Relaxed structures from a DFT study of Hf(NH3)I3 adsorbed on Hf/N-terminated HfN(100)

They can include metastable forms and reference structures, such as a clean host or a free molecule. Learned potentials proposed many of the starting structures, and made any amorphous part.

A slab (H3Hf41I3N41), relaxed in rev-vdW-DF2 with the first 40 atoms held:
88
Lattice="10.1277 0 0 0 10.1277 0 0 0 25" pbc="T T F"
N 0.01 0 6
Hf 5.074 0 6
N 3.048 1.013 6
Hf 8.112 1.013 6
Hf 1.023 2.026 6
N 6.087 2.026 6
Hf 4.061 3.038 6
N 9.125 3.038 6
N 2.035 4.051 6
Hf 7.099 4.051 6
Hf 0.01 5.064 6
N 5.074 5.064 6
Hf 3.048 6.077 6
N 8.112 6.077 6
N 1.023 7.089 6
Hf 6.087 7.089 6
N 4.061 8.102 6
Hf 9.125 8.102 6
Hf 2.035 9.115 6
N 7.099 9.115 6
Hf 0.01 0 8.265
N 5.074 0 8.265
Hf 3.048 1.013 8.265
N 8.112 1.013 8.265
N 1.023 2.026 8.265
Hf 6.087 2.026 8.265
N 4.061 3.038 8.265
Hf 9.125 3.038 8.265
Hf 2.035 4.051 8.265
N 7.099 4.051 8.265
N 0.01 5.064 8.265
Hf 5.074 5.064 8.265
N 3.048 6.077 8.265
Hf 8.112 6.077 8.265
Hf 1.023 7.089 8.265
N 6.087 7.089 8.265
Hf 4.061 8.102 8.265
N 9.125 8.102 8.265
N 2.035 9.115 8.265
Hf 7.099 9.115 8.265
Hf 5.101 0.012 10.522
Hf 0.993 2.019 10.524
Hf 4.07 3.03 10.515
Hf 7.103 4.02 10.52
Hf 0.002 5.051 10.514
Hf 3.049 6.074 10.517
Hf 6.096 7.102 10.51
Hf 9.116 8.135 10.523
Hf 2.019 9.128 10.514
N 0.009 0.005 10.573
N 3.047 1.013 10.573
N 6.092 2.02 10.588
N 9.12 3.038 10.572
N 2.033 4.044 10.56
N 5.082 5.065 10.564
N 8.113 6.079 10.568
N 1.018 7.088 10.563
N 4.056 8.107 10.559
N 7.1 9.118 10.571
Hf 8.112 1.013 10.668
Hf 3.039 1.011 12.717
Hf 2.04 4.059 12.701
Hf 5.061 5.069 12.706
Hf 8.112 6.074 12.704
Hf 1.031 7.092 12.701
Hf 4.06 8.098 12.7
N 1.044 2.041 12.788
Hf 6.039 2.048 12.85
Hf 9.129 3.073 12.832
N 7.08 4.095 12.77
N 0.025 5.099 12.767
N 3.046 6.079 12.846
N 6.074 7.055 12.764
N 9.132 8.074 12.789
N 2.064 9.104 12.781
Hf 7.073 9.092 12.831
Hf 0.041 10.111 12.831
N 5.029 10.114 12.772
N 8.123 1.008 12.89
N 4.044 3.043 12.851
Hf 7.926 1.101 15.061
I 9.211 3.622 15.754
I 6.696 8.681 15.752
I 0.398 9.945 15.77
H 5.666 1.301 16.824
H 6.419 2.774 16.849
N 6.579 1.762 16.889
H 6.972 1.545 17.815

A slab (H3Hf41I3N41), relaxed in rev-vdW-DF2 with the first 40 atoms held:
88
Lattice="10.1277 0 0 0 10.1277 0 0 0 25" pbc="T T F"
N 0.01 0 6
Hf 5.074 0 6
N 3.048 1.013 6
Hf 8.112 1.013 6
Hf 1.023 2.026 6
N 6.087 2.026 6
Hf 4.061 3.038 6
N 9.125 3.038 6
N 2.035 4.051 6
Hf 7.099 4.051 6
Hf 0.01 5.064 6
N 5.074 5.064 6
Hf 3.048 6.077 6
N 8.112 6.077 6
N 1.023 7.089 6
Hf 6.087 7.089 6
N 4.061 8.102 6
Hf 9.125 8.102 6
Hf 2.035 9.115 6
N 7.099 9.115 6
Hf 0.01 0 8.265
N 5.074 0 8.265
Hf 3.048 1.013 8.265
N 8.112 1.013 8.265
N 1.023 2.026 8.265
Hf 6.087 2.026 8.265
N 4.061 3.038 8.265
Hf 9.125 3.038 8.265
Hf 2.035 4.051 8.265
N 7.099 4.051 8.265
N 0.01 5.064 8.265
Hf 5.074 5.064 8.265
N 3.048 6.077 8.265
Hf 8.112 6.077 8.265
Hf 1.023 7.089 8.265
N 6.087 7.089 8.265
Hf 4.061 8.102 8.265
N 9.125 8.102 8.265
N 2.035 9.115 8.265
Hf 7.099 9.115 8.265
Hf 5.07 0.031 10.52
Hf 8.104 1.022 10.515
Hf 1.053 2.032 10.524
Hf 7.072 4.04 10.521
Hf 0.026 5.051 10.514
Hf 3.058 6.044 10.523
Hf 6.077 7.076 10.51
Hf 9.124 8.105 10.517
Hf 2.044 9.127 10.514
N 0.013 0.007 10.56
N 3.054 1.013 10.572
N 6.082 2.031 10.588
N 9.126 3.038 10.573
N 2.037 4.046 10.573
N 5.073 5.061 10.57
N 8.117 6.071 10.559
N 1.028 7.091 10.563
N 4.06 8.099 10.568
N 7.091 9.114 10.564
Hf 4.062 3.039 10.668
Hf 9.134 3.04 12.717
Hf 8.114 6.081 12.7
Hf 1.015 7.087 12.702
Hf 4.061 8.105 12.704
Hf 7.112 9.11 12.705
Hf 0.006 10.119 12.701
Hf 3.045 0.977 12.832
N 1.001 2.01 12.788
Hf 6.134 2.003 12.848
Hf 2.005 4.067 12.831
N 7.145 4.065 12.772
Hf 5.101 5.087 12.831
N 10.109 5.075 12.781
N 3.041 6.105 12.788
N 6.099 7.124 12.764
N 9.128 8.1 12.846
N 2.021 9.079 12.767
N 5.093 10.084 12.771
N 8.129 1.008 12.85
N 4.051 3.043 12.89
Hf 4.246 2.95 15.06
I 2.961 0.431 15.754
I 1.648 4.235 15.77
I 5.477 5.498 15.752
H 5.771 1.272 16.828
H 6.521 2.745 16.802
N 5.609 2.282 16.873
H 5.226 2.495 17.804

A slab (H3Hf41I3N41), relaxed in rev-vdW-DF2 with the first 40 atoms held:
88
Lattice="10.1277 0 0 0 10.1277 0 0 0 25" pbc="T T F"
N 0.01 0 6
Hf 5.074 0 6
N 3.048 1.013 6
Hf 8.112 1.013 6
Hf 1.023 2.026 6
N 6.087 2.026 6
Hf 4.061 3.038 6
N 9.125 3.038 6
N 2.035 4.051 6
Hf 7.099 4.051 6
Hf 0.01 5.064 6
N 5.074 5.064 6
Hf 3.048 6.077 6
N 8.112 6.077 6
N 1.023 7.089 6
Hf 6.087 7.089 6
N 4.061 8.102 6
Hf 9.125 8.102 6
Hf 2.035 9.115 6
N 7.099 9.115 6
Hf 0.01 0 8.265
N 5.074 0 8.265
Hf 3.048 1.013 8.265
N 8.112 1.013 8.265
N 1.023 2.026 8.265
Hf 6.087 2.026 8.265
N 4.061 3.038 8.265
Hf 9.125 3.038 8.265
Hf 2.035 4.051 8.265
N 7.099 4.051 8.265
N 0.01 5.064 8.265
Hf 5.074 5.064 8.265
N 3.048 6.077 8.265
Hf 8.112 6.077 8.265
Hf 1.023 7.089 8.265
N 6.087 7.089 8.265
Hf 4.061 8.102 8.265
N 9.125 8.102 8.265
N 2.035 9.115 8.265
Hf 7.099 9.115 8.265
Hf 8.102 0.998 10.513
Hf 1.023 2.026 10.522
Hf 4.069 3.051 10.516
Hf 7.093 4.075 10.521
Hf 0.005 5.071 10.525
Hf 3.078 6.08 10.524
Hf 9.103 8.1 10.523
Hf 2.051 9.103 10.51
Hf 5.082 10.1 10.523
N 3.054 1.012 10.565
N 6.086 2.023 10.57
N 9.119 3.036 10.555
N 2.037 4.055 10.567
N 5.077 5.065 10.567
N 8.11 6.081 10.554
N 1.026 7.09 10.567
Hf 6.079 7.094 10.648
N 4.06 8.101 10.573
N 7.096 9.114 10.566
N 0.015 10.124 10.559
Hf 0.012 0.007 12.702
Hf 3.039 1.013 12.703
Hf 6.087 2.031 12.709
Hf 9.139 3.021 12.693
Hf 2.03 4.037 12.71
Hf 1.038 7.096 12.702
N 5.068 0.035 12.787
N 8.125 1.045 12.784
N 4.046 3.005 12.785
N 7.123 4.014 12.78
Hf 5.061 5.024 12.823
N 3.019 6.06 12.787
Hf 8.117 6.074 12.765
N 6.087 7.091 12.835
Hf 4.052 8.109 12.843
N 9.173 8.106 12.786
N 2.013 9.123 12.771
Hf 7.129 9.149 12.821
N 1.025 2.02 12.854
N 0.018 5.064 12.86
H 9.14 5.57 14.862
Hf 6.169 7.044 14.972
N 8.341 5.964 15.414
I 5.134 4.505 15.806
I 3.696 8.271 15.775
I 7.569 9.404 15.807
H 8.029 5.181 16.007
H 8.774 6.683 16.013
